Relaxed structures from a DFT study of interstitial F in B4C (Cm)

They can include metastable forms and reference structures, such as a clean host or a free molecule. Learned potentials proposed many of the starting structures, and made any amorphous part.

A periodic cell (B96C24F, charge +1), relaxed in r2SCAN with forces of up to 0.21 eV/Å left:
121
Lattice="-4.8622 0 8.8409 -8.7521 -5.594 -0.0004 8.7521 -5.594 0.0004" pbc="T T T"
B -4.377 -2.816 0.012
B 0.866 -9.745 0.515
B -3.488 -6.954 0.515
B 0.887 -7.019 0.488
B 5.249 -6.969 0.544
B -3.506 -4.247 0.536
B 5.254 -4.237 0.522
B 0.878 -4.141 0.488
B 0.874 -1.429 0.507
B -1.991 -9.293 1.337
B -1.98 -7.49 1.334
B -6.37 -6.494 1.33
B 2.396 -6.485 1.316
B -6.378 -4.694 1.332
B 2.393 -4.678 1.307
B -0.572 -10.281 1.426
B -4.938 -7.473 1.416
B 3.803 -7.485 1.426
B -0.557 -6.488 1.399
B -0.563 -4.675 1.411
B -4.955 -3.714 1.441
B -2.002 -3.706 1.354
B 3.814 -3.695 1.419
B -2 -1.909 1.363
B -0.574 -0.91 1.428
B 0.961 -7.001 2.223
B 0.956 -4.157 2.239
B 0.943 -9.761 2.26
B -3.423 -6.968 2.267
B 5.314 -6.974 2.288
B -3.441 -4.227 2.295
B 5.322 -4.22 2.265
B 0.948 -1.42 2.259
B 1.838 -5.571 2.743
B -2.556 -8.397 2.783
B -6.931 -5.588 2.776
B -2.568 -2.814 2.818
B -4.347 -8.385 2.889
B -8.729 -5.598 2.901
B 0.074 -5.605 2.862
B -4.393 -2.778 2.909
C 1.035 -8.363 3.047
C -3.26 -5.607 3.128
C 5.438 -5.594 3.097
C 1.092 -2.793 3.08
B -0.302 -8.43 3.51
B -4.623 -5.588 3.547
B -0.253 -2.79 3.543
B 4.092 -5.574 3.566
C -1.609 -8.448 4.071
C -5.969 -5.554 4.065
C 2.745 -5.544 4.054
C -1.579 -2.843 4.087
C -5.239 -2.677 4.348
B -6.795 -8.371 4.404
C -5.062 -8.371 4.375
B 1.834 -8.334 4.398
B -2.271 -5.692 4.361
C -0.584 -5.655 4.364
C -9.463 -5.618 4.392
B -2.442 -0.024 4.414
B -1.571 -9.786 4.941
B -1.475 -7.11 4.931
B -5.92 -6.93 4.925
B 2.716 -6.873 4.93
B -6.099 -4.2 4.911
B -1.355 -4.238 4.9
B 2.839 -4.199 4.924
B -1.568 -1.471 4.946
F -3.592 -3.989 5.346
B -4.408 -9.28 5.749
B -4.4 -7.482 5.737
B -4.793 -3.43 5.712
B -3.005 -10.288 5.847
B -7.366 -7.467 5.837
B -2.914 -6.581 5.825
B -8.809 -6.508 5.762
B -0.017 -6.522 5.763
B -2.644 -4.903 5.836
B -8.836 -4.71 5.764
B 0.072 -4.74 5.769
B -7.468 -3.672 5.848
B 1.425 -3.688 5.849
B -4.548 -1.744 5.777
B -3.026 -0.907 5.85
B 1.33 -7.47 5.861
B -5.835 -9.779 6.678
B -1.497 -9.788 6.696
B -1.43 -7.066 6.691
B -5.843 -6.942 6.669
B 2.797 -6.899 6.702
B -5.957 -4.178 6.686
B -1.343 -4.208 6.688
B -1.499 -1.443 6.69
B -4.962 -8.366 7.192
B -9.37 -5.61 7.211
B -0.535 -5.635 7.215
B -5.071 -2.717 7.226
B -6.759 -8.367 7.312
B -11.167 -5.606 7.325
B -2.325 -5.641 7.34
B -6.844 -2.766 7.34
C -1.338 -8.422 7.524
C -5.728 -5.556 7.481
C 3.01 -5.536 7.521
C -1.346 -2.832 7.503
B -2.684 -8.411 7.995
B -7.069 -5.592 7.983
B 1.686 -5.571 8.026
B -2.688 -2.777 7.992
C -4.026 -8.386 8.486
C -8.407 -5.594 8.494
C 0.356 -5.614 8.531
C -4.046 -2.78 8.451
B -4.866 -11.182 8.833
B -9.222 -8.394 8.828
C -7.492 -8.387 8.803
C -11.889 -5.59 8.808
B -4.855 -5.574 8.806
C -3.108 -5.589 8.787
C -7.527 -2.797 8.835

A periodic cell (B252C63F, charge -1), relaxed in r2SCAN:
316
Lattice="1.4589 0 13.2618 -10.6971 -8.391 -4.4211 10.6971 -8.391 4.4211" pbc="T T T"
B -8.291 -9.259 -3.076
B -8.304 -7.457 -3.08
B -5.38 -7.016 -2.151
B -5.374 -9.766 -2.146
B -4.5 -11.188 -1.63
B -8.846 -8.363 -1.628
B -4.509 -5.598 -1.636
B -6.295 -11.188 -1.508
B -6.303 -5.592 -1.518
C -5.246 -8.391 -1.324
B -2.218 -11.188 -0.84
B -6.584 -8.387 -0.834
B -2.222 -5.576 -0.812
C -3.557 -11.188 -0.337
C -7.916 -8.383 -0.32
C -3.578 -5.599 -0.344
C -2.65 -13.979 -0.024
B -0.006 -11.188 0.003
B -4.382 -8.393 0.003
C -2.65 -8.396 -0.024
C -2.672 -2.797 0.007
B 0.904 -15.313 0.523
B 0.871 -12.618 0.525
B -3.51 -12.546 0.528
B -3.51 -9.83 0.528
B 0.871 -9.757 0.525
B -7.866 -9.749 0.546
B 0.903 -7.062 0.523
B -7.881 -7.026 0.533
B -3.507 -6.958 0.525
B -3.601 -4.25 0.526
B 0.885 -4.196 0.54
B 0.885 -1.397 0.539
B -1.993 -14.868 1.342
B -2.002 -13.077 1.347
B 2.38 -12.088 1.345
B 2.38 -10.288 1.345
B -2.001 -9.298 1.347
B -1.993 -7.507 1.342
B 2.393 -6.527 1.341
B 2.405 -4.726 1.345
B -2.122 -3.812 1.313
B -0.546 -15.811 1.423
B -0.574 -12.096 1.435
B -6.363 -10.288 1.364
B -0.575 -10.28 1.435
B -4.948 -9.3 1.441
B -4.951 -7.481 1.437
B -0.545 -6.565 1.423
B -6.378 -6.49 1.354
B -0.631 -4.817 1.407
B -0.631 -0.777 1.406
F -0.546 -2.796 1.914
B 0.959 -15.34 2.277
B -3.435 -12.562 2.278
B 0.943 -12.607 2.275
B 5.314 -12.562 2.27
B -7.803 -9.765 2.29
B -3.435 -9.814 2.277
B 0.943 -9.768 2.276
B 5.314 -9.813 2.27
B -7.815 -7.016 2.28
B -3.431 -6.968 2.273
B 0.959 -7.036 2.277
B 5.317 -6.969 2.271
B -3.498 -4.224 2.272
B 1.053 -4.195 2.307
B 5.323 -4.218 2.275
B 1.053 -1.398 2.306
B -2.559 -13.984 2.793
B 1.817 -11.188 2.792
B -2.559 -8.392 2.793
B 6.188 -8.386 2.785
B 1.851 -5.622 2.793
B -2.653 -2.797 2.826
B 0.02 -11.188 2.904
B -4.355 -8.39 2.906
B 4.394 -8.393 2.903
B 0.037 -5.594 2.897
C 1.075 -13.973 3.107
C -3.308 -11.188 3.102
C 5.423 -11.188 3.087
C -7.681 -8.387 3.11
C 1.075 -8.402 3.107
C -3.317 -5.602 3.106
C 5.451 -5.594 3.097
C 1.182 -2.796 3.158
B -0.301 -2.797 3.281
B -0.271 -13.994 3.574
B -4.648 -11.188 3.584
B 4.091 -11.188 3.59
B -9.027 -8.398 3.578
B -0.271 -8.382 3.574
B 8.475 -8.409 3.609
B -4.656 -5.588 3.58
B 4.113 -5.597 3.587
C -1.609 -13.987 4.083
C -5.982 -11.188 4.099
C 2.751 -11.188 4.094
C -1.609 -8.389 4.083
C 7.119 -8.386 4.077
C -5.996 -5.59 4.086
C 2.781 -5.602 4.101
C -1.599 -2.797 4.053
B 1.935 -13.983 4.429
C 3.666 -13.982 4.402
B -2.437 -11.188 4.423
C -0.703 -11.188 4.398
B 6.266 -11.188 4.426
B -6.813 -8.389 4.429
C -5.078 -8.39 4.399
B 1.935 -8.393 4.429
C 3.666 -8.394 4.402
B -2.428 -5.582 4.417
C -0.694 -5.59 4.393
B 6.315 -5.592 4.424
C 3.697 -2.797 4.422
B 1.973 -2.797 4.458
B -1.564 -12.626 4.945
B -1.564 -9.75 4.945
B 7.096 -9.735 4.947
B -5.939 -6.952 4.947
B -1.56 -7.022 4.943
B 7.189 -7.027 4.946
B -1.553 -4.13 4.929
B 2.795 -12.548 4.954
B -5.938 -9.826 4.955
B 2.795 -9.828 4.954
B 2.816 -6.959 4.955
B 2.831 -4.236 4.968
B 8.575 -10.173 5.733
B -0.053 -15.889 5.765
B 4.293 -13.082 5.77
B -0.058 -12.088 5.767
B -0.059 -10.287 5.767
B -4.429 -9.288 5.768
B 4.293 -9.293 5.77
B -4.425 -7.486 5.764
B 4.319 -7.495 5.775
B -0.053 -6.487 5.765
B -2.999 -4.677 5.847
B -0.048 -4.684 5.76
B 4.334 -3.697 5.785
B -0.048 -0.909 5.76
B 1.365 -14.897 5.858
B 1.358 -13.08 5.861
B -3.007 -12.098 5.854
B 5.679 -12.083 5.853
B -3.008 -10.278 5.854
B 5.679 -10.292 5.853
B -7.381 -9.297 5.864
B 1.358 -9.296 5.861
B -7.381 -7.479 5.859
B 1.364 -7.479 5.858
B -3.002 -6.495 5.851
B 5.746 -6.504 5.858
B 5.749 -4.685 5.862
B 1.381 -3.706 5.868
B 1.38 -1.889 5.869
B -1.492 -12.612 6.695
B 2.869 -12.563 6.703
B -5.863 -9.81 6.701
B -1.493 -9.764 6.695
B 2.869 -9.812 6.703
B 7.199 -9.761 6.694
B -5.861 -6.965 6.694
B -1.489 -7.011 6.693
B 2.882 -6.969 6.702
B 7.266 -7.016 6.695
B -1.485 -4.166 6.688
B 2.895 -4.219 6.711
B 3.751 -13.983 7.219
B -0.62 -11.188 7.212
B -4.986 -8.387 7.212
B 3.751 -8.393 7.219
B -0.613 -5.588 7.21
B 3.77 -2.797 7.229
B 1.956 -13.988 7.33
B -2.413 -11.188 7.324
B 6.301 -11.188 7.341
B -6.781 -8.383 7.327
B 1.956 -8.388 7.33
B 10.734 -8.392 7.318
B -2.407 -5.589 7.321
B 6.342 -5.595 7.327
B 1.971 -2.797 7.342
C -1.36 -13.987 7.519
C -5.74 -11.188 7.524
C 3.003 -11.188 7.528
C -1.36 -8.389 7.519
C 7.38 -8.383 7.527
C -5.729 -5.593 7.52
C 3.016 -5.597 7.531
C -1.351 -2.797 7.527
B 1.662 -11.188 8
B -2.702 -8.384 7.994
B 6.041 -8.396 8.002
B 1.67 -5.586 7.999
C 0.324 -11.188 8.505
C -4.039 -8.389 8.503
C 4.701 -8.395 8.507
C 0.333 -5.59 8.508
B -0.493 -13.986 8.843
C 1.239 -13.986 8.821
B -4.865 -11.188 8.844
C -3.13 -11.188 8.817
C 5.593 -11.188 8.825
C -7.5 -8.377 8.812
B -0.493 -8.39 8.843
C 1.239 -8.39 8.821
B 8.269 -8.403 8.838
C 10.003 -8.395 8.814
B -4.859 -5.59 8.839
C -3.129 -5.589 8.815
C 5.619 -5.595 8.82
C 1.247 -2.797 8.836
B 3.87 -11.188 8.853
B 3.884 -5.596 8.85
B -0.487 -2.797 8.852
B 0.381 -15.423 9.369
B -3.988 -12.623 9.366
B 4.749 -12.622 9.372
B 0.378 -12.549 9.367
B 9.145 -9.855 9.35
B -3.988 -9.752 9.366
B 0.378 -9.827 9.367
B 4.749 -9.754 9.372
B -3.99 -7.027 9.364
B 0.381 -6.953 9.369
B 4.758 -7.033 9.368
B 9.137 -6.963 9.364
B -3.988 -4.155 9.364
B 0.383 -4.232 9.382
B 4.759 -4.159 9.376
B 0.383 -1.361 9.382
B 1.889 -14.884 10.19
B 1.886 -13.084 10.188
B -2.481 -12.087 10.185
B 6.264 -12.087 10.185
B -2.481 -10.289 10.185
B 6.264 -10.288 10.186
B 1.887 -9.292 10.188
B 1.889 -7.491 10.191
B -2.483 -6.492 10.184
B 6.272 -6.499 10.185
B -2.483 -4.692 10.189
B 6.268 -4.697 10.189
B 1.892 -3.698 10.207
B 1.891 -1.896 10.207
B -1.063 -14.893 10.275
B -1.063 -13.077 10.275
B 3.308 -12.097 10.283
B -5.43 -10.275 10.275
B 3.307 -10.279 10.284
B -1.062 -9.299 10.275
B 7.698 -9.309 10.268
B -1.063 -7.483 10.276
B 7.695 -7.49 10.272
B -5.428 -6.491 10.268
B 3.317 -6.506 10.28
B 3.316 -4.688 10.285
B -1.061 -3.705 10.287
B -1.061 -1.889 10.287
B 0.45 -15.405 11.118
B 0.451 -12.562 11.116
B 4.83 -12.61 11.118
B 0.451 -9.814 11.116
B 4.831 -9.766 11.118
B 9.212 -9.819 11.109
B 0.449 -6.97 11.118
B 4.837 -7.02 11.115
B 9.208 -6.973 11.114
B 0.453 -4.221 11.136
B 4.834 -4.174 11.122
B 0.453 -1.373 11.136
B 1.327 -13.981 11.633
B 5.705 -11.188 11.633
B 1.327 -8.395 11.633
B 10.084 -8.397 11.631
B 5.711 -5.598 11.633
B -0.469 -13.983 11.746
B -0.469 -8.393 11.746
B 8.29 -8.396 11.742
B 3.916 -5.602 11.748
B 1.331 -2.797 11.662
B 3.908 -11.188 11.751
B -0.48 -2.797 11.771
C 0.583 -11.188 11.943
C 4.969 -8.392 11.941
C 0.577 -5.606 11.953
B 3.626 -13.974 12.416
B 8 -11.188 12.411
B 3.626 -8.401 12.415
B 7.995 -5.601 12.415
B 3.617 -2.797 12.438
C 2.286 -13.963 12.912
C 6.66 -11.188 12.918
C 2.287 -8.413 12.912
C 11.03 -8.395 12.929
C 6.658 -5.596 12.924
C 2.286 -2.797 12.954
C 3.188 -11.188 13.242
C 7.569 -8.395 13.236
C 3.197 -5.607 13.234
B 1.468 -16.741 13.263
B 5.838 -8.396 13.26
B 1.468 -5.635 13.263
B 6.709 -9.83 13.785
B 6.707 -6.958 13.785
B 8.214 -9.293 14.609
B 8.214 -7.493 14.605
B 5.263 -13.073 14.691
B 5.264 -9.303 14.691
B 5.268 -7.494 14.69
B 5.268 -3.71 14.696
C 11.273 -8.378 16.374

A periodic cell (B252C63F, charge +1), relaxed in r2SCAN with forces of up to 0.16 eV/Å left:
316
Lattice="1.4589 0 13.2618 -10.6971 -8.391 -4.4211 10.6971 -8.391 4.4211" pbc="T T T"
B -8.312 -9.286 -3.083
B -8.318 -7.486 -3.083
B -5.377 -9.76 -2.151
B -5.379 -7.01 -2.159
B -4.505 -11.185 -1.633
B -8.875 -8.39 -1.633
B -4.503 -5.587 -1.637
B -6.297 -11.182 -1.522
B -6.3 -5.589 -1.531
C -5.248 -8.381 -1.326
B -2.23 -11.186 -0.843
B -6.59 -8.391 -0.849
B -2.218 -5.589 -0.842
C -3.565 -11.187 -0.337
C -7.928 -8.391 -0.343
C -3.559 -5.59 -0.34
C -2.645 -13.991 -0.024
B -0.026 -11.19 0.006
B -4.379 -8.384 -0.001
C -2.649 -8.386 -0.022
B -0.002 -5.589 0.002
C -2.647 -2.802 -0.015
B 0.866 -15.347 0.522
B -3.503 -12.551 0.524
B 0.862 -12.625 0.522
B -3.511 -9.825 0.524
B 0.849 -9.75 0.53
B -7.878 -9.749 0.521
B -7.877 -7.031 0.519
B -3.502 -6.95 0.526
B 0.874 -7.026 0.514
B -3.509 -4.239 0.535
B 0.871 -4.154 0.523
B 0.875 -1.436 0.52
B -1.996 -14.892 1.344
B -1.996 -13.092 1.345
B 2.375 -12.085 1.333
B -6.366 -10.276 1.339
B 2.372 -10.285 1.338
B -2.001 -9.291 1.342
B -1.99 -7.489 1.347
B -6.371 -6.489 1.342
B 2.397 -6.492 1.321
B 2.389 -4.689 1.328
B -0.575 -15.881 1.433
B -0.578 -12.103 1.437
B -0.585 -10.283 1.44
B -4.948 -9.292 1.433
B -4.946 -7.474 1.436
B -0.558 -6.506 1.433
B -0.566 -4.69 1.445
B -2.001 -3.707 1.361
B -1.999 -1.905 1.361
B -0.571 -0.917 1.434
B 0.941 -15.362 2.271
B -3.429 -12.567 2.271
B 0.944 -12.615 2.269
B 5.321 -12.555 2.259
B -7.804 -9.761 2.27
B -3.433 -9.815 2.271
B 0.942 -9.77 2.273
B 5.319 -9.817 2.265
B -7.808 -7.015 2.27
B -3.428 -6.97 2.28
B 0.976 -7.024 2.252
B 5.327 -6.97 2.27
B -3.444 -4.226 2.299
B 0.961 -4.175 2.268
B 5.318 -4.216 2.269
B 0.953 -1.423 2.268
B -2.557 -13.992 2.79
B 1.819 -11.192 2.784
B -2.553 -8.399 2.79
B 6.198 -8.398 2.786
B 1.853 -5.597 2.77
B -2.569 -2.813 2.818
B 0.022 -11.197 2.906
B -4.35 -8.39 2.903
B 4.404 -8.394 2.897
B 0.083 -5.62 2.886
C 1.071 -13.988 3.094
C -3.298 -11.192 3.093
C 5.453 -11.189 3.095
C -7.677 -8.386 3.098
C 1.102 -8.388 3.084
C -3.263 -5.607 3.141
C 5.461 -5.594 3.091
C 1.091 -2.8 3.094
B -0.241 -8.438 3.542
B -0.272 -13.994 3.57
B -4.639 -11.184 3.573
B 4.108 -11.19 3.568
B -9.021 -8.39 3.57
B 8.483 -8.392 3.575
B -4.624 -5.583 3.57
B 4.122 -5.595 3.569
B -0.254 -2.796 3.557
C -1.609 -14 4.081
C -5.976 -11.173 4.081
C 2.769 -11.192 4.072
C -1.575 -8.446 4.057
C 7.144 -8.399 4.082
C -5.976 -5.55 4.077
C 2.785 -5.594 4.074
C -1.584 -2.845 4.094
B 1.94 -13.991 4.414
C 3.674 -13.981 4.388
B -2.433 -11.203 4.416
C -0.696 -11.209 4.397
B 6.32 -11.194 4.422
B -6.803 -8.376 4.414
C -5.069 -8.379 4.389
B 1.96 -8.395 4.409
C 3.688 -8.395 4.388
B -2.268 -5.696 4.373
C -0.578 -5.661 4.377
B 6.323 -5.596 4.418
B 1.959 -2.799 4.417
C 3.689 -2.789 4.392
B -1.562 -12.64 4.944
B 2.807 -12.551 4.936
B -5.931 -9.814 4.94
B -1.549 -9.782 4.938
B 2.824 -9.83 4.934
B -1.46 -7.115 4.932
B 2.829 -6.957 4.933
B 7.191 -7.035 4.943
B -5.922 -6.934 4.935
B -1.359 -4.245 4.911
B 2.85 -4.229 4.937
B 7.194 -9.757 4.951
F -3.61 -4.011 5.389
B -0.056 -15.897 5.763
B 1.371 -14.905 5.847
B 1.365 -13.09 5.847
B 4.316 -13.08 5.758
B -3.005 -12.102 5.85
B -0.052 -12.103 5.765
B -3.001 -10.285 5.846
B -0.044 -10.302 5.762
B -7.373 -9.284 5.848
B -4.419 -9.285 5.759
B 1.379 -9.303 5.839
B 4.33 -9.292 5.76
B -7.371 -7.463 5.844
B -4.403 -7.488 5.751
B 1.407 -7.503 5.846
B 4.333 -7.492 5.753
B -2.904 -6.597 5.833
B 0.022 -6.542 5.759
B 5.751 -6.504 5.849
B 0.076 -4.75 5.771
B 4.349 -3.684 5.76
B -0.06 -0.919 5.765
B 5.741 -12.102 5.858
B 5.746 -10.281 5.851
B -2.642 -4.917 5.853
B 5.755 -4.685 5.851
B 1.43 -3.715 5.854
B 1.376 -1.898 5.851
B -1.491 -12.623 6.692
B 2.875 -12.562 6.683
B -5.858 -9.798 6.689
B -1.483 -9.785 6.688
B 2.882 -9.804 6.677
B 7.259 -9.768 6.705
B -1.413 -7.076 6.695
B 2.9 -6.966 6.68
B 7.261 -7.019 6.693
B -5.847 -6.946 6.679
B -1.336 -4.218 6.696
B 2.925 -4.213 6.689
B 3.762 -13.977 7.203
B -0.62 -11.201 7.21
B -4.976 -8.376 7.204
B 3.76 -8.379 7.194
B -0.517 -5.642 7.218
B 3.781 -2.786 7.207
B 1.961 -13.986 7.321
B -2.413 -11.196 7.319
B 6.3 -11.166 7.328
B -6.777 -8.374 7.319
B 1.97 -8.391 7.318
B 10.719 -8.4 7.324
B 6.343 -5.594 7.323
B 1.985 -2.798 7.324
B -2.313 -5.656 7.354
C -1.365 -13.998 7.516
C -5.733 -11.171 7.514
C 2.949 -11.175 7.486
C -1.341 -8.425 7.527
C 7.378 -8.394 7.525
C -5.734 -5.555 7.49
C 3.041 -5.589 7.503
C -1.352 -2.838 7.507
B 1.612 -11.182 7.971
B -2.688 -8.415 7.999
B 6.03 -8.363 7.993
B 1.715 -5.6 8.013
C 0.299 -11.19 8.521
C -4.03 -8.386 8.495
C 4.684 -8.341 8.488
C 0.382 -5.606 8.527
B -0.501 -13.993 8.84
C 1.232 -13.982 8.814
B -4.864 -11.181 8.836
C -3.132 -11.187 8.813
B 3.761 -11.128 8.827
C 5.447 -11.068 8.776
C -7.505 -8.385 8.811
C 1.238 -8.39 8.822
B 8.255 -8.405 8.84
C 9.988 -8.41 8.816
B -4.857 -5.578 8.816
C -3.108 -5.597 8.804
B 3.888 -5.575 8.838
C 5.621 -5.58 8.816
B -0.481 -2.804 8.84
C 1.252 -2.797 8.814
B -0.489 -8.397 8.851
B 4.58 -12.585 9.342
B -3.986 -4.146 9.341
B 0.383 -15.424 9.362
B -3.994 -12.619 9.362
B 0.352 -12.553 9.37
B 9.123 -9.859 9.372
B 0.362 -9.828 9.377
B -3.99 -9.749 9.362
B 4.65 -9.666 9.357
B -3.988 -7.025 9.351
B 0.388 -6.961 9.376
B 4.752 -7 9.363
B 9.134 -6.969 9.364
B 0.396 -4.235 9.37
B 4.763 -4.142 9.364
B 0.387 -1.361 9.362
B 5.888 -11.815 10.138
B 1.891 -14.877 10.181
B 1.845 -13.077 10.188
B -2.488 -12.088 10.183
B -2.486 -10.286 10.183
B 6.137 -10.129 10.207
B 1.849 -9.272 10.196
B 1.885 -7.484 10.199
B -2.482 -6.487 10.179
B 6.267 -6.487 10.184
B -2.478 -4.684 10.176
B 6.269 -4.688 10.183
B 1.899 -3.685 10.185
B 1.897 -1.886 10.185
B -1.063 -14.904 10.272
B -1.078 -13.088 10.276
B 3.21 -12.051 10.275
B -5.434 -10.274 10.269
B 3.235 -10.237 10.279
B -1.074 -9.292 10.281
B 7.665 -9.295 10.274
B -1.067 -7.476 10.273
B 7.688 -7.485 10.274
B -5.435 -6.494 10.253
B 3.309 -6.484 10.275
B 3.317 -4.667 10.271
B -1.051 -3.708 10.273
B -1.058 -1.893 10.267
B 0.456 -15.411 11.112
B 0.428 -12.567 11.121
B 4.722 -12.561 11.115
B 0.434 -9.807 11.124
B 9.194 -9.833 11.115
B 4.723 -9.689 11.129
B 0.444 -6.962 11.122
B 4.823 -6.989 11.112
B 9.207 -6.981 11.114
B 0.464 -4.216 11.117
B 4.835 -4.155 11.111
B 0.456 -1.373 11.112
B 1.322 -13.985 11.632
B 1.308 -8.385 11.641
B 10.079 -8.405 11.631
B 5.707 -5.581 11.63
B 1.335 -2.792 11.632
B -0.474 -13.995 11.746
B 5.608 -11.105 11.653
B -0.481 -8.383 11.749
B 8.283 -8.399 11.746
B 3.909 -5.574 11.738
B -0.461 -2.8 11.748
B 3.83 -11.146 11.757
C 0.57 -11.187 11.942
C 0.584 -5.588 11.946
C 4.929 -8.338 11.963
B 3.621 -13.984 12.413
B 7.998 -11.178 12.406
B 3.59 -8.358 12.44
B 7.99 -5.593 12.415
B 3.622 -2.791 12.416
C 2.281 -13.985 12.917
C 6.642 -11.177 12.874
C 2.252 -8.394 12.929
C 11.032 -8.395 12.917
C 6.653 -5.589 12.922
C 2.283 -2.795 12.921
C 3.154 -11.176 13.244
C 7.563 -8.389 13.231
C 3.191 -5.584 13.225
B 5.83 -8.382 13.26
B 1.455 -0.003 13.259
B 6.706 -9.821 13.772
B 6.708 -6.951 13.784
B 8.215 -9.298 14.597
B 8.216 -7.497 14.601
B 5.265 -13.066 14.675
B 5.26 -9.301 14.687
B 5.269 -7.482 14.691
B 5.264 -3.699 14.688
C 11.283 -8.392 16.359
